Relaxed point defects in RbBiO3 (R-3)

Each is one defect in a periodic cell, named by the atoms that it adds and removes. Nearby atoms may have rearranged, and its site needn't be the most stable one. Unless it was free, the lattice is the bulk crystal's, which may come from another functional.

O in place of one Rb atom (Bi12O37Rb11, charge -3), loosely relaxed in r2SCAN:
60
Lattice="-2.8682 -8.2797 6.4506 -8.6046 1.656 6.4506 -8.6046 -1.656 -6.4506" pbc="T T T"
O -10.39 -1.393 -4.613
Bi -8.6 -1.668 -3.508
O -6.901 -1.359 -2.301
O -9.091 -3.319 -2.229
O -9.669 -6.294 -2.09
O -12.665 -1.326 -2.007
Rb -6.394 -3.046 -0.328
Rb -10.716 -2.656 -0.265
O -8.39 -1.331 0.255
Rb -11.476 -6.303 0.438
Rb -14.136 -1.769 0.473
Rb -3.055 -1.828 0.486
O -10.363 -8.504 1.797
O -16.586 -1.703 1.792
O -13.805 -6.696 1.915
O -8.063 -6.549 1.943
O -15.983 -4.629 1.892
O -13.208 0.431 1.911
O -13.077 -3.703 2.036
O -4.595 -4.623 2.061
O -10.335 -4.524 2.113
O -5.155 -1.734 2.111
O -7.611 0.23 2.133
O -7.422 -3.577 2.163
O -10.922 -1.633 2.211
Bi -8.67 -8.211 3.127
Bi -17.124 -3.332 3.133
Bi -14.375 -8.348 3.18
Bi -14.283 -5.026 3.152
Bi -2.809 -4.966 3.164
Bi -8.609 -4.907 3.246
Bi -5.799 -0.053 3.22
Bi -11.575 0.05 3.259
Bi -11.494 -3.289 3.437
Bi -5.694 -3.337 3.401
O -12.618 -8.725 4.273
O -7.03 -8.582 4.441
O -14.9 -6.643 4.392
O -9.238 -6.589 4.397
O -15.42 -3.678 4.373
O -3.324 -6.528 4.538
O -12.613 -4.762 4.491
O -3.87 -3.612 4.463
O -12.216 -1.61 4.549
O -6.895 -4.686 4.562
O -9.744 -3.651 4.595
O -6.243 -1.679 4.578
O -9.969 0.459 4.624
Rb -5.674 -6.738 5.938
Rb -17.229 -6.643 5.898
Rb -8.594 -1.541 5.891
Rb -11.489 -7.059 6.099
Rb -8.672 -4.989 6.935
Rb -14.26 -4.899 6.895
O -10.223 -2.073 8.333
O -7.494 -7.013 8.414
O -10.939 -5.033 8.479
O -13.284 -6.848 8.597
Bi -11.531 -6.636 9.829
O -9.8 -7.086 11.035
